Relaxed structures from a DFT study of these cases:
- (ethylcyclopentadienyl)(pyrrolyl)ruthenium adsorbed on a full inhibitor layer of bis(dimethylamino)dimethylsilane (bound by SiMe2(NMe2)2 → SiC6H17N2* + ½ H2; 1.9 per nm²) on bare Ru(0001)
- the reaction Ru(EtCp)(NC4H4) → C11H12NRu* + H* (by C-H scission; Ru(EtCp)(NC4H4) = (ethylcyclopentadienyl)(pyrrolyl)ruthenium) at a full inhibitor layer of bis(dimethylamino)dimethylsilane (bound by SiMe2(NMe2)2 → SiC6H17N2* + ½ H2; 1.9 per nm²) on bare Ru(0001)
- the reaction Ru(EtCp)(NC4H4) → Ru(EtCp)* + NC4H4* (Ru(EtCp)(NC4H4) = (ethylcyclopentadienyl)(pyrrolyl)ruthenium) at a full inhibitor layer of bis(dimethylamino)dimethylsilane (bound by SiMe2(NMe2)2 → SiC6H17N2* + ½ H2; 1.9 per nm²) on bare Ru(0001)
- the reaction [C6H17N2Si]* + Ru(EtCp)(NC4H4) → EtCp* + [C6H17N2Si]Ru(NC4H4)* (Ru(EtCp)(NC4H4) = (ethylcyclopentadienyl)(pyrrolyl)ruthenium) at a full inhibitor layer of bis(dimethylamino)dimethylsilane (bound by SiMe2(NMe2)2 → SiC6H17N2* + ½ H2; 1.9 per nm²) on bare Ru(0001)
- (ethylcyclopentadienyl)(pyrrolyl)ruthenium adsorbed on a full inhibitor layer of bis(dimethylamino)dimethylsilane (bound by SiMe2(NMe2)2 → SiC6H17N2* + ½ H2; 1.9 per nm²), less one molecule per cell, on bare Ru(0001)
- the reaction Ru(EtCp)(NC4H4) → Ru(EtCp)* + NC4H4* (Ru(EtCp)(NC4H4) = (ethylcyclopentadienyl)(pyrrolyl)ruthenium) at a full inhibitor layer of bis(dimethylamino)dimethylsilane (bound by SiMe2(NMe2)2 → SiC6H17N2* + ½ H2; 1.9 per nm²), less one molecule per cell, on bare Ru(0001)

They can include metastable forms and reference structures, such as a clean host or a free molecule. Learned potentials proposed many of the starting structures, and made any amorphous part.

A slab (C23H47N5Ru101Si2), relaxed in r2SCAN+rVV10 with the first 50 atoms held:
178
Lattice="13.485 0 0 -6.7425 11.6784 0 0 0 25" pbc="T T F"
Ru 0 1.557 6
Ru 2.697 1.557 6
Ru 5.394 1.557 6
Ru 8.091 1.557 6
Ru 10.788 1.557 6
Ru -1.349 3.893 6
Ru 1.348 3.893 6
Ru 4.045 3.893 6
Ru 6.742 3.893 6
Ru 9.439 3.893 6
Ru -2.697 6.229 6
Ru 0 6.229 6
Ru 2.697 6.229 6
Ru 5.394 6.229 6
Ru 8.091 6.229 6
Ru -4.046 8.564 6
Ru -1.349 8.564 6
Ru 1.348 8.564 6
Ru 4.045 8.564 6
Ru 6.742 8.564 6
Ru -5.394 10.9 6
Ru -2.697 10.9 6
Ru 0 10.9 6
Ru 2.697 10.9 6
Ru 5.394 10.9 6
Ru 1.348 0.779 8.126
Ru 4.045 0.779 8.126
Ru 6.742 0.779 8.126
Ru 9.439 0.779 8.126
Ru 12.136 0.779 8.126
Ru 0 3.114 8.126
Ru 2.697 3.114 8.126
Ru 5.394 3.114 8.126
Ru 8.091 3.114 8.126
Ru 10.788 3.114 8.126
Ru -1.349 5.45 8.126
Ru 1.348 5.45 8.126
Ru 4.045 5.45 8.126
Ru 6.742 5.45 8.126
Ru 9.439 5.45 8.126
Ru -2.697 7.786 8.126
Ru 0 7.786 8.126
Ru 2.697 7.786 8.126
Ru 5.394 7.786 8.126
Ru 8.091 7.786 8.126
Ru -4.046 10.121 8.126
Ru -1.349 10.121 8.126
Ru 1.348 10.121 8.126
Ru 4.045 10.121 8.126
Ru 6.742 10.121 8.126
Ru 2.686 1.558 10.246
Ru 5.392 1.56 10.244
Ru 8.084 1.555 10.231
Ru 2.698 6.226 10.242
Ru 5.396 6.22 10.242
Ru -1.346 8.577 10.248
Ru 4.035 8.567 10.247
Ru 6.745 8.562 10.241
Ru -5.402 10.903 10.244
Ru -0.002 10.899 10.246
Ru -0.012 1.568 10.268
Ru 10.801 1.563 10.251
Ru -1.342 3.883 10.255
Ru 1.345 3.89 10.265
Ru 4.057 3.893 10.255
Ru 6.728 3.899 10.269
Ru 9.445 3.891 10.251
Ru -2.7 6.22 10.256
Ru -0.003 6.231 10.252
Ru 8.09 6.228 10.254
Ru -4.049 8.564 10.252
Ru 1.344 8.562 10.266
Ru -2.692 10.901 10.254
Ru 2.689 10.889 10.257
Ru 5.393 10.902 10.254
Ru 6.757 0.748 12.28
Ru 1.377 0.803 12.272
Ru 4.039 0.806 12.266
Ru 9.415 0.758 12.265
Ru 2.687 3.095 12.276
Ru 8.098 3.109 12.261
Ru -1.346 5.461 12.284
Ru 1.345 5.464 12.283
Ru 4.027 5.457 12.341
Ru 9.441 5.45 12.279
Ru -0.048 7.736 12.345
Ru -2.711 7.762 12.319
Ru 5.377 7.815 12.271
Ru 8.085 7.797 12.274
Ru -4.078 10.141 12.32
Ru 4.036 10.1 12.297
Ru 6.737 10.073 12.264
Ru 12.146 0.729 12.357
Ru 0.019 3.134 12.408
Ru 5.398 3.083 12.377
Ru 10.743 3.099 12.351
Ru 6.77 5.481 12.373
Ru 2.782 7.743 12.377
Ru -1.389 10.15 12.357
Ru 1.329 10.242 12.386
N -2.46 9.616 14.117
Ru 1.409 8.598 14.194
H 0.939 0.454 14.534
C 10.412 2.808 14.467
H -1.527 4.95 14.532
C 3.894 5.474 14.488
H -1.576 7.722 14.503
N 12.3 0.522 14.601
H 7.604 2.635 14.578
N 5.517 2.999 14.649
H 5.629 7.499 14.611
C -2.483 8.305 14.587
H -3.629 11.328 14.631
H 9.603 2.102 14.703
N -0.196 3.292 14.748
N 6.779 5.693 14.657
H 7.392 7.715 14.696
C -3.539 10.254 14.699
H 4.656 10.296 14.674
H 6.88 10.568 14.697
H 4.413 1.23 14.827
H 6.6 1.214 14.826
H 2.977 4.982 14.813
H 0.188 5.359 14.797
H 8.872 5.856 14.752
H 3.806 6.513 14.812
H 3.44 2.703 14.894
H 10.153 3.757 14.946
H 3.526 11.64 14.873
C 6.554 7.102 15.049
C -6.645 11.62 15.017
C 6.714 2.273 15.093
H 8.25 4.25 15.139
C -0.613 4.669 15.08
C 4.523 11.289 15.129
Si 11.955 2.183 15.179
C 4.376 2.253 15.216
H 1.767 3.806 15.223
Si 5.377 4.711 15.181
H 1.443 2.081 15.343
C 8.065 5.308 15.259
C 1.031 3.065 15.529
C -3.488 8.183 15.572
C -4.15 9.392 15.639
H 8.289 0.182 15.694
H -0.428 7.025 15.999
C 0.356 7.76 16.047
H -0.784 9.675 16.007
H 6.498 7.203 16.144
C 0.164 9.166 16.086
H -6.517 11.657 16.11
H 6.857 2.349 16.179
H -0.809 4.778 16.158
H 2.211 6.528 16.207
H -3.677 7.304 16.167
C 1.745 7.5 16.184
H 4.62 11.184 16.219
H 4.427 2.212 16.313
H 8.087 5.559 16.33
C 2.408 8.752 16.285
H -4.974 9.65 16.288
C 1.425 9.79 16.252
H 3.472 8.894 16.405
H 0.846 3.188 16.605
C 1.612 11.239 16.593
H 2.616 11.378 16.998
C 11.913 2.081 17.063
C 5.437 4.675 17.067
H 6.32 0.02 17.224
H 10.981 1.606 17.379
H -0.746 1.524 17.513
H -1.568 3.082 17.503
H 6.292 4.139 17.487
H 4.53 4.215 17.467
H 5.465 5.694 17.46
C 7.334 0.029 17.63
H 7.554 1.045 17.964
H 0.603 11.054 18.504
